Relaxed structures from a DFT study of Ni on Si's site in SiC (P63mc)

They can include metastable forms and reference structures, such as a clean host or a free molecule. Learned potentials proposed many of the starting structures, and made any amorphous part.

A periodic cell (C200NiSi199, charge -2, net moment 2 μB), relaxed in HSE06:
400
Lattice="15.3638 0 0 -7.6819 13.3055 0 0 0 20.1123" pbc="T T T"
Si 0 0.001 0.002
Si 3.072 -0.001 -0.001
Si 6.145 0.001 0.001
Si 9.219 0.001 0.001
Si 12.292 -0.001 -0.001
Si -1.536 2.662 0.003
Si 1.535 2.662 0.003
Si 4.609 2.663 -0.001
Si 7.682 2.662 0.001
Si 10.754 2.663 -0.001
Si -3.073 5.322 0.002
Si 0 5.322 0.003
Si 3.072 5.322 0.002
Si 6.145 5.323 0.002
Si 9.218 5.323 0.002
Si -4.61 7.983 0.002
Si -1.538 7.983 -0.001
Si 1.538 7.983 -0.001
Si 4.609 7.983 0.002
Si 7.682 7.984 0.002
Si -6.146 10.645 0.002
Si -3.074 10.644 0.001
Si 0 10.644 0.001
Si 3.073 10.644 0.001
Si 6.146 10.645 0.002
C 0 0 1.883
C 6.145 0 1.883
C 9.218 0 1.883
C -1.538 2.661 1.881
C 1.537 2.661 1.881
C 4.612 2.663 1.878
C 7.682 2.662 1.884
C 10.752 2.663 1.878
C -3.073 5.323 1.883
C 0 5.324 1.881
C 3.073 5.323 1.883
C 6.145 5.323 1.885
C 9.218 5.323 1.885
C -4.61 7.984 1.885
C -1.539 7.985 1.878
C 1.539 7.985 1.878
C 4.609 7.984 1.885
C 7.682 7.984 1.886
C -6.146 10.644 1.885
C -3.073 10.644 1.884
C 0 10.645 1.883
C 3.073 10.644 1.884
C 6.145 10.644 1.885
C -4.609 13.303 1.878
C 4.609 13.303 1.878
Si 0 1.776 2.524
Si 3.075 1.773 2.513
Si 6.144 1.775 2.516
Si 9.219 1.775 2.516
Si 12.288 1.773 2.513
Si -1.535 4.434 2.524
Si 1.534 4.434 2.524
Si 4.606 4.435 2.518
Si 7.682 4.435 2.517
Si 10.757 4.435 2.518
Si -3.071 7.095 2.518
Si 0 7.1 2.513
Si 3.071 7.095 2.518
Si 6.145 7.096 2.518
Si 9.219 7.096 2.518
Si -4.609 9.758 2.518
Si -1.537 9.756 2.516
Si 1.536 9.756 2.516
Si 4.609 9.758 2.518
Si 7.682 9.758 2.518
Si -6.146 12.421 2.518
Si -3.074 12.419 2.516
Si 0 12.419 2.516
Si 3.074 12.419 2.516
Si 6.146 12.421 2.518
C 0 1.774 4.401
C 3.082 1.769 4.382
C 6.147 1.774 4.404
C 9.216 1.774 4.404
C 12.282 1.769 4.382
C -1.537 4.435 4.401
C 1.536 4.435 4.401
C 4.608 4.435 4.406
C 7.682 4.436 4.407
C 10.755 4.435 4.406
C -3.072 7.096 4.406
C 0 7.107 4.382
C 3.072 7.096 4.406
C 6.145 7.096 4.407
C 9.218 7.096 4.407
C -4.61 9.757 4.407
C -1.538 9.759 4.404
C 1.537 9.759 4.404
C 4.609 9.757 4.407
C 7.682 9.758 4.407
C -6.146 12.419 4.406
C -3.072 12.417 4.404
C 0 12.419 4.404
C 3.072 12.417 4.404
C 6.145 12.419 4.406
Si 0 0.012 5.035
Si 3.073 0.008 5.03
Si 6.144 0.001 5.028
Si 9.219 0.001 5.028
Si 12.29 0.008 5.03
Si 4.603 2.657 5.03
Si 7.682 2.66 5.03
Si 10.761 2.657 5.03
Si -3.063 5.316 5.035
Si 3.062 5.316 5.035
Si 6.142 5.32 5.031
Si 9.221 5.32 5.031
Si -4.606 7.982 5.031
Si -1.53 7.98 5.03
Si 1.53 7.98 5.03
Si 4.605 7.982 5.031
Si 7.682 7.984 5.03
Si -6.145 10.649 5.031
Si -3.072 10.645 5.03
Si 0 10.644 5.028
Si 3.071 10.645 5.03
Si 6.145 10.649 5.031
Si -1.537 2.661 5.053
Si 1.537 2.661 5.053
Si 0 5.323 5.053
C 0 0.001 6.915
C 6.147 -0.001 6.913
C 9.217 -0.001 6.913
C 1.625 2.61 6.864
C 13.738 2.61 6.864
C 4.627 2.663 6.914
C 7.682 2.662 6.914
C 10.736 2.663 6.914
C -3.072 5.322 6.915
C 3.071 5.322 6.915
C 6.146 5.324 6.915
C 9.217 5.324 6.915
C 0 5.425 6.864
C -4.611 7.983 6.915
C -1.547 7.999 6.914
C 1.546 7.999 6.914
C 4.61 7.983 6.915
C 7.682 7.984 6.915
C -6.147 10.644 6.915
C -3.074 10.644 6.914
C 0 10.646 6.913
C 3.073 10.644 6.914
C 6.146 10.643 6.915
C -4.602 13.289 6.914
C 4.601 13.289 6.914
Si 1.542 0.914 7.529
Si 4.605 0.89 7.537
Si 7.682 0.888 7.539
Si 10.758 0.89 7.537
Si 13.821 0.914 7.53
Si 3.052 3.53 7.53
Si 6.145 3.546 7.54
Si 9.218 3.546 7.54
Si 12.311 3.53 7.53
Si -1.51 6.201 7.53
Si 1.51 6.201 7.53
Si 4.599 6.204 7.54
Si 7.682 6.208 7.541
Si 10.765 6.203 7.54
Si -3.071 8.872 7.54
Si 0 8.866 7.537
Si 3.07 8.872 7.54
Si 6.144 8.871 7.541
Si 9.219 8.871 7.541
Si -4.607 11.533 7.54
Si -1.537 11.531 7.539
Si 1.537 11.531 7.539
Si 4.607 11.533 7.54
Si 7.682 11.544 7.54
Ni 0 3.548 7.585
C 1.538 0.89 9.435
C 4.609 0.887 9.434
C 7.682 0.887 9.434
C 10.754 0.887 9.434
C 13.826 0.89 9.435
C 3.071 3.545 9.435
C 6.146 3.548 9.435
C 9.218 3.548 9.435
C 12.293 3.545 9.435
C -1.533 6.209 9.435
C 1.533 6.209 9.435
C 4.608 6.209 9.435
C 7.682 6.209 9.435
C 10.756 6.209 9.435
C -3.073 8.871 9.436
C 0 8.871 9.434
C 3.072 8.871 9.436
C 6.145 8.871 9.435
C 9.218 8.871 9.435
C -4.609 11.531 9.435
C -1.537 11.532 9.434
C 1.536 11.532 9.434
C 4.608 11.531 9.436
C 7.682 11.533 9.435
C 0 3.548 9.613
Si 0 0.013 10.045
Si 3.065 0.007 10.05
Si 12.298 0.007 10.05
Si 4.599 2.664 10.05
Si 10.764 2.664 10.05
Si -3.062 5.316 10.045
Si 3.061 5.316 10.045
Si -1.534 7.974 10.05
Si 1.534 7.974 10.05
Si 6.143 0.002 10.051
Si 9.221 0.002 10.051
Si -1.517 2.673 10.066
Si 1.516 2.673 10.066
Si 7.682 2.663 10.052
Si 0 5.299 10.066
Si 6.142 5.322 10.051
Si 9.221 5.322 10.051
Si -4.607 7.981 10.051
Si 4.607 7.981 10.051
Si 7.682 7.984 10.052
Si -6.147 10.648 10.051
Si -3.074 10.644 10.052
Si 0 10.642 10.051
Si 3.074 10.644 10.052
Si 6.146 10.648 10.051
C 0 0.001 11.942
C 3.075 -0.001 11.944
C 6.146 0 11.942
C 9.218 0 11.942
C 12.288 -0.001 11.944
C 4.611 2.66 11.944
C 7.682 2.661 11.942
C 10.752 2.66 11.944
C -3.072 5.322 11.942
C 3.071 5.322 11.942
C 6.145 5.322 11.942
C 9.218 5.322 11.942
C -4.609 7.983 11.942
C -1.536 7.986 11.944
C 1.536 7.986 11.944
C 4.608 7.983 11.942
C 7.682 7.984 11.942
C -6.146 10.645 11.942
C -3.073 10.645 11.942
C 0 10.645 11.942
C 3.072 10.645 11.942
C 6.145 10.645 11.942
C 1.554 2.651 11.971
C 13.81 2.651 11.971
C 0 5.343 11.971
Si 0 1.779 12.57
Si 3.075 1.773 12.579
Si 6.144 1.775 12.567
Si 9.219 1.775 12.567
Si 12.288 1.773 12.579
Si -1.532 4.433 12.57
Si 1.532 4.433 12.57
Si 4.605 4.434 12.566
Si 7.682 4.435 12.567
Si 10.758 4.434 12.566
Si -3.07 7.094 12.566
Si 0 7.1 12.579
Si 3.07 7.094 12.566
Si 6.144 7.096 12.567
Si 9.219 7.096 12.567
Si -4.609 9.758 12.567
Si -1.537 9.756 12.567
Si 1.537 9.756 12.567
Si 4.609 9.758 12.567
Si 7.682 9.759 12.567
Si -6.147 12.423 12.566
Si -3.074 12.419 12.567
Si 0 12.419 12.567
Si 3.074 12.419 12.567
Si 6.146 12.423 12.566
C 0 1.773 14.469
C 3.079 1.771 14.474
C 6.146 1.774 14.463
C 9.217 1.774 14.463
C 12.284 1.771 14.474
C -1.538 4.436 14.469
C 1.537 4.436 14.469
C 4.609 4.435 14.463
C 7.682 4.435 14.462
C 10.754 4.435 14.463
C -3.073 7.097 14.463
C 0 7.104 14.474
C 3.072 7.097 14.463
C 6.145 7.097 14.462
C 9.218 7.097 14.462
C -4.609 9.758 14.462
C -1.537 9.759 14.463
C 1.536 9.759 14.463
C 4.609 9.758 14.462
C 7.682 9.758 14.462
C -6.145 12.419 14.463
C -3.072 12.418 14.463
C 0 12.419 14.462
C 3.072 12.418 14.463
C 6.145 12.419 14.463
Si 0 0.001 15.083
Si 3.074 -0.001 15.085
Si 6.145 0 15.081
Si 9.218 0 15.081
Si 12.289 -0.001 15.085
Si 1.537 2.661 15.083
Si 4.61 2.661 15.085
Si 7.682 2.661 15.081
Si 10.753 2.661 15.085
Si 13.826 2.661 15.083
Si -3.072 5.322 15.083
Si 0 5.324 15.083
Si 3.071 5.322 15.083
Si 6.144 5.322 15.081
Si 9.219 5.322 15.081
Si -4.609 7.983 15.081
Si -1.537 7.985 15.085
Si 1.536 7.985 15.085
Si 4.608 7.983 15.081
Si 7.682 7.984 15.081
Si -6.146 10.646 15.081
Si -3.073 10.645 15.081
Si 0 10.645 15.081
Si 3.072 10.645 15.081
Si 6.145 10.646 15.081
C 0 -0.001 16.97
C 6.145 0 16.969
C 9.218 0 16.969
C -1.537 2.661 16.971
C 1.537 2.661 16.971
C 4.611 2.662 16.972
C 7.682 2.662 16.969
C 10.753 2.662 16.972
C -3.074 5.323 16.97
C 0 5.323 16.971
C 3.074 5.323 16.97
C 6.146 5.323 16.969
C 9.218 5.323 16.969
C -4.61 7.984 16.969
C -1.538 7.985 16.972
C 1.538 7.985 16.972
C 4.61 7.984 16.969
C 7.682 7.984 16.969
C -6.146 10.644 16.969
C -3.073 10.644 16.969
C 0 10.645 16.969
C 3.073 10.644 16.969
C 6.146 10.644 16.969
C -4.609 13.304 16.972
C 4.609 13.304 16.972
Si 1.536 0.887 17.599
Si 4.609 0.887 17.599
Si 7.682 0.888 17.598
Si 10.755 0.887 17.599
Si 13.828 0.887 17.599
Si 0 3.548 17.599
Si 3.072 3.549 17.599
Si 6.146 3.549 17.599
Si 9.217 3.549 17.599
Si 12.291 3.549 17.599
Si -1.537 6.209 17.599
Si 1.536 6.209 17.599
Si 4.609 6.209 17.599
Si 7.682 6.21 17.598
Si 10.754 6.209 17.599
Si -3.074 8.871 17.599
Si 0 8.87 17.599
Si 3.074 8.871 17.599
Si 6.145 8.871 17.598
Si 9.218 8.871 17.598
Si -4.61 11.531 17.599
Si -1.537 11.532 17.598
Si 1.536 11.532 17.598
Si 4.609 11.531 17.599
Si 7.682 11.532 17.599
C 1.536 0.887 19.489
C 4.609 0.887 19.489
C 7.682 0.888 19.489
C 10.754 0.887 19.489
C 13.827 0.887 19.489
C 0 3.548 19.488
C 3.073 3.549 19.489
C 6.147 3.55 19.488
C 9.217 3.55 19.488
C 12.29 3.549 19.489
C -1.537 6.21 19.489
C 1.537 6.21 19.489
C 4.61 6.21 19.49
C 7.682 6.21 19.49
C 10.754 6.21 19.49
C -3.075 8.871 19.488
C 0 8.871 19.489
C 3.074 8.871 19.488
C 6.146 8.87 19.49
C 9.218 8.87 19.49
C -4.61 11.53 19.488
C -1.537 11.532 19.489
C 1.536 11.532 19.489
C 4.609 11.53 19.488
C 7.682 11.531 19.49

A periodic cell (C200NiSi199, net moment 2 μB), relaxed in DD-r2SCAN (15.1% exact exchange):
400
Lattice="15.3472 0 0 -7.6736 13.2911 0 0 0 20.0951" pbc="T T T"
Si 6.139 0 -0.001
Si 9.208 0 -0.001
Si 7.673 2.658 -0.002
Si 6.139 5.317 -0.001
Si 9.208 5.317 -0.001
Si -4.605 7.975 -0.001
Si 4.604 7.975 -0.001
Si 7.673 7.975 -0.001
Si -6.139 10.633 -0.001
Si -3.07 10.632 -0.001
Si 0 10.632 -0.001
Si 3.069 10.632 -0.001
Si 6.139 10.633 -0.001
C 0 0 1.882
C 6.139 -0.001 1.883
C 9.208 -0.001 1.883
C 1.536 2.657 1.879
C 4.606 2.658 1.88
C 7.673 2.658 1.882
C 10.741 2.658 1.88
C 13.811 2.657 1.879
C 0 5.315 1.879
C 3.071 5.317 1.88
C 6.139 5.317 1.883
C 9.207 5.317 1.883
C 12.275 5.317 1.88
C -4.605 7.975 1.884
C -1.536 7.973 1.883
C 1.535 7.973 1.883
C 4.604 7.975 1.883
C 7.673 7.975 1.884
C -6.139 10.633 1.884
C -3.069 10.632 1.884
C 0 10.631 1.884
C 3.069 10.632 1.884
C 6.139 10.633 1.884
C -4.604 13.289 1.88
C 4.603 13.289 1.88
Si 0 1.772 2.509
Si 3.073 1.77 2.505
Si 6.139 1.771 2.511
Si 9.207 1.771 2.511
Si 12.274 1.77 2.505
Si -1.538 4.429 2.503
Si 1.538 4.429 2.503
Si 4.605 4.429 2.51
Si 7.673 4.43 2.511
Si 10.742 4.429 2.51
Si -3.071 7.088 2.511
Si 0 7.087 2.505
Si 3.07 7.088 2.51
Si 6.139 7.088 2.512
Si 9.208 7.088 2.512
Si -4.605 9.747 2.512
Si -1.535 9.745 2.512
Si 1.534 9.745 2.512
Si 4.604 9.747 2.512
Si 7.673 9.747 2.512
Si -6.139 12.406 2.511
Si -3.069 12.404 2.511
Si 0 12.404 2.512
Si 3.069 12.404 2.511
Si 6.139 12.406 2.511
C 0 1.776 4.398
C 3.076 1.769 4.39
C 6.14 1.77 4.401
C 9.206 1.77 4.401
C 12.27 1.769 4.39
C -1.54 4.43 4.391
C 1.54 4.43 4.391
C 4.605 4.43 4.401
C 7.673 4.43 4.402
C 10.741 4.43 4.401
C -3.071 7.087 4.402
C 0 7.087 4.398
C 3.071 7.088 4.402
C 6.139 7.089 4.402
C 9.207 7.089 4.402
C -4.605 9.747 4.402
C -1.535 9.743 4.403
C 1.534 9.743 4.403
C 4.605 9.747 4.402
C 7.673 9.748 4.403
C -6.14 12.407 4.402
C -3.069 12.403 4.402
C 0 12.402 4.402
C 3.068 12.403 4.402
C 6.139 12.407 4.402
Si 0 0.006 5.023
Si 3.07 0.002 5.02
Si 12.277 0.002 5.02
Si 1.539 2.66 5.013
Si 4.606 2.657 5.022
Si 7.673 2.657 5.023
Si 10.741 2.656 5.022
Si 13.807 2.66 5.013
Si 0 5.3 4.995
Si 3.072 5.316 5.022
Si 6.14 5.316 5.023
Si 9.207 5.316 5.023
Si 12.275 5.315 5.022
Si -1.536 7.969 5.022
Si 1.536 7.969 5.022
Si 4.606 7.975 5.023
Si 7.673 7.976 5.023
Si 10.741 7.975 5.023
Si -6.14 10.635 5.023
Si -3.07 10.631 5.022
Si 0 10.629 5.024
Si 3.069 10.631 5.022
Si 6.139 10.636 5.023
Si -1.535 13.289 5.023
Si 1.534 13.289 5.023
C 0 0.009 6.908
C 3.073 0.003 6.906
C 12.274 0.002 6.906
C 1.607 2.653 6.871
C 4.62 2.658 6.907
C 7.673 2.657 6.907
C 10.726 2.658 6.907
C 13.739 2.651 6.871
C 3.082 5.317 6.907
C 6.142 5.318 6.908
C 9.205 5.318 6.908
C 12.266 5.317 6.907
C 0.001 5.364 6.874
C -1.533 7.967 6.907
C 1.533 7.968 6.907
C 4.607 7.976 6.908
C 7.673 7.978 6.908
C 10.74 7.976 6.908
C -6.14 10.637 6.908
C -3.068 10.631 6.907
C 0 10.627 6.908
C 3.068 10.631 6.907
C 6.14 10.637 6.908
C -1.534 13.288 6.907
C 1.533 13.288 6.907
Si 1.53 0.897 7.542
Si 4.608 0.888 7.536
Si 7.673 0.885 7.536
Si 10.739 0.888 7.536
Si 13.815 0.896 7.542
Ni -0.001 3.516 7.537
Si 3.085 3.547 7.54
Si 6.145 3.546 7.537
Si 9.202 3.545 7.537
Si 12.262 3.546 7.54
Si 4.612 6.205 7.537
Si 7.673 6.205 7.537
Si 10.735 6.205 7.537
Si -3.074 8.858 7.54
Si 0 8.855 7.54
Si 3.074 8.858 7.54
Si 6.14 8.865 7.537
Si 9.206 8.865 7.537
Si -4.606 11.52 7.538
Si -1.534 11.517 7.537
Si 1.533 11.517 7.537
Si 4.605 11.52 7.538
Si 7.673 11.526 7.537
Si -1.557 6.186 7.553
Si 1.557 6.187 7.552
C 1.536 0.89 9.428
C 4.606 0.887 9.427
C 7.673 0.886 9.426
C 10.741 0.887 9.427
C 13.81 0.89 9.428
C 3.076 3.546 9.428
C 6.141 3.546 9.427
C 9.206 3.546 9.427
C 12.27 3.546 9.428
C -1.538 6.202 9.433
C 1.537 6.202 9.432
C 4.606 6.204 9.427
C 7.673 6.205 9.427
C 10.741 6.204 9.428
C -3.07 8.861 9.427
C 0 8.859 9.428
C 3.07 8.861 9.427
C 6.139 8.864 9.427
C 9.208 8.864 9.427
C -4.604 11.521 9.427
C -1.535 11.518 9.426
C 1.534 11.518 9.426
C 4.604 11.521 9.427
C 7.673 11.524 9.427
C -0.001 3.551 9.497
Si 0 0.007 10.048
Si 3.069 0.003 10.047
Si 6.139 0 10.048
Si 9.208 0 10.048
Si 12.277 0.003 10.047
Si -1.537 2.666 10.049
Si 1.536 2.666 10.048
Si 4.606 2.659 10.049
Si 7.673 2.659 10.048
Si 10.74 2.659 10.049
Si 6.14 5.317 10.049
Si 9.207 5.317 10.049
Si -4.606 7.976 10.049
Si 4.606 7.976 10.049
Si 7.673 7.977 10.048
Si -6.14 10.636 10.048
Si -3.07 10.634 10.048
Si 0 10.632 10.048
Si 3.069 10.634 10.048
Si 6.139 10.636 10.048
Si 0 5.314 10.056
Si 3.073 5.315 10.052
Si 12.274 5.315 10.052
Si -1.536 7.974 10.05
Si 1.535 7.975 10.05
C 0 0.003 11.932
C 3.07 0.001 11.932
C 6.139 0 11.932
C 9.208 0 11.932
C 12.277 0.001 11.932
C 1.54 2.658 11.939
C 4.606 2.658 11.933
C 7.673 2.658 11.932
C 10.741 2.658 11.933
C 13.806 2.658 11.939
C -3.071 5.317 11.934
C 0 5.325 11.943
C 3.07 5.318 11.934
C 6.139 5.317 11.932
C 9.207 5.317 11.932
C -4.605 7.976 11.932
C -1.536 7.976 11.933
C 1.535 7.976 11.933
C 4.604 7.976 11.932
C 7.673 7.976 11.932
C -6.139 10.635 11.932
C -3.07 10.634 11.931
C 0 10.633 11.932
C 3.069 10.634 11.932
C 6.139 10.635 11.932
Si 0 1.776 12.56
Si 3.071 1.773 12.563
Si 6.139 1.772 12.561
Si 9.207 1.772 12.561
Si 12.275 1.773 12.563
Si -1.535 4.431 12.562
Si 1.534 4.431 12.562
Si 4.605 4.431 12.561
Si 7.673 4.431 12.561
Si 10.742 4.43 12.561
Si -3.07 7.089 12.561
Si 0 7.092 12.566
Si 3.07 7.09 12.561
Si 6.139 7.09 12.56
Si 9.208 7.09 12.56
Si -4.605 9.748 12.56
Si -1.536 9.748 12.561
Si 1.535 9.748 12.561
Si 4.604 9.748 12.56
Si 7.673 9.749 12.56
Si -6.139 12.408 12.56
Si -3.07 12.406 12.56
Si 0 12.405 12.56
Si 3.069 12.406 12.56
Si 6.139 12.407 12.56
C 0 1.773 14.451
C 3.071 1.772 14.453
C 6.139 1.772 14.451
C 9.207 1.772 14.451
C 12.276 1.772 14.453
C -1.536 4.432 14.453
C 1.535 4.432 14.452
C 4.604 4.431 14.451
C 7.673 4.431 14.451
C 10.742 4.431 14.451
C -3.07 7.09 14.451
C 0 7.092 14.454
C 3.069 7.09 14.451
C 6.139 7.089 14.45
C 9.208 7.089 14.45
C -4.605 9.748 14.45
C -1.535 9.748 14.451
C 1.535 9.748 14.451
C 4.604 9.748 14.45
C 7.673 9.748 14.45
C -6.139 12.406 14.45
C -3.07 12.405 14.45
C 0 12.405 14.45
C 3.069 12.405 14.45
C 6.138 12.406 14.45
Si 0 0.001 15.07
Si 3.07 0 15.071
Si 6.139 0 15.071
Si 9.208 0 15.071
Si 12.277 0 15.071
Si -1.536 2.659 15.071
Si 1.535 2.659 15.071
Si 4.605 2.658 15.072
Si 7.673 2.658 15.071
Si 10.742 2.658 15.072
Si -3.07 5.317 15.071
Si 0 5.318 15.071
Si 3.069 5.317 15.071
Si 6.139 5.317 15.071
Si 9.208 5.317 15.071
Si -4.605 7.976 15.071
Si -1.535 7.976 15.072
Si 1.535 7.976 15.072
Si 4.604 7.976 15.071
Si 7.673 7.976 15.071
Si -6.139 10.634 15.071
Si -3.07 10.634 15.071
Si 0 10.633 15.071
Si 3.069 10.634 15.071
Si 6.139 10.634 15.071
C 0 0 16.954
C 3.069 0 16.955
C 6.139 0 16.955
C 9.208 0 16.955
C 12.277 0 16.955
C -1.535 2.658 16.955
C 1.535 2.658 16.955
C 4.605 2.658 16.955
C 7.673 2.658 16.955
C 10.742 2.658 16.955
C -3.07 5.317 16.955
C 0 5.317 16.955
C 3.07 5.317 16.955
C 6.139 5.317 16.955
C 9.208 5.317 16.955
C -4.605 7.975 16.955
C -1.536 7.975 16.956
C 1.535 7.975 16.956
C 4.604 7.975 16.955
C 7.673 7.975 16.955
C -6.139 10.633 16.955
C -3.07 10.633 16.955
C 0 10.633 16.955
C 3.069 10.633 16.955
C 6.139 10.633 16.955
Si 1.534 0.886 17.582
Si 4.604 0.886 17.583
Si 7.673 0.886 17.583
Si 10.742 0.886 17.583
Si 13.812 0.886 17.582
Si 0 3.544 17.582
Si 3.069 3.544 17.582
Si 6.139 3.545 17.583
Si 9.208 3.545 17.583
Si 12.277 3.544 17.582
Si -1.535 6.203 17.583
Si 1.535 6.203 17.583
Si 4.604 6.203 17.583
Si 7.673 6.203 17.583
Si 10.742 6.203 17.583
Si -3.07 8.861 17.583
Si 0 8.861 17.583
Si 3.07 8.861 17.583
Si 6.139 8.861 17.583
Si 9.208 8.861 17.583
Si -4.604 11.519 17.583
Si -1.535 11.519 17.583
Si 1.534 11.519 17.583
Si 4.604 11.519 17.583
Si 7.673 11.519 17.583
C 1.535 0.885 19.472
C 4.604 0.886 19.473
C 7.673 0.886 19.473
C 10.742 0.886 19.473
C 13.812 0.885 19.472
C 0 3.544 19.471
C 3.07 3.544 19.472
C 6.139 3.545 19.472
C 9.207 3.545 19.473
C 12.277 3.544 19.472
C -1.535 6.202 19.473
C 1.535 6.202 19.473
C 4.605 6.203 19.473
C 7.673 6.203 19.474
C 10.742 6.203 19.473
C -3.07 8.86 19.474
C 0 8.86 19.474
C 3.069 8.86 19.474
C 6.139 8.861 19.474
C 9.208 8.861 19.474
C -4.604 11.518 19.473
C -1.535 11.518 19.474
C 1.534 11.518 19.474
C 4.604 11.518 19.473
C 7.673 11.519 19.473
Si 0 0 20.093
Si 3.069 -0.001 20.092
Si 12.277 -0.001 20.092
Si -1.535 2.657 20.091
Si 1.535 2.657 20.091
Si 4.605 2.658 20.092
Si 10.742 2.658 20.092
Si 0 5.316 20.091
Si 3.071 5.316 20.092
Si 12.276 5.316 20.092
Si -1.536 7.974 20.093
Si 1.535 7.974 20.093
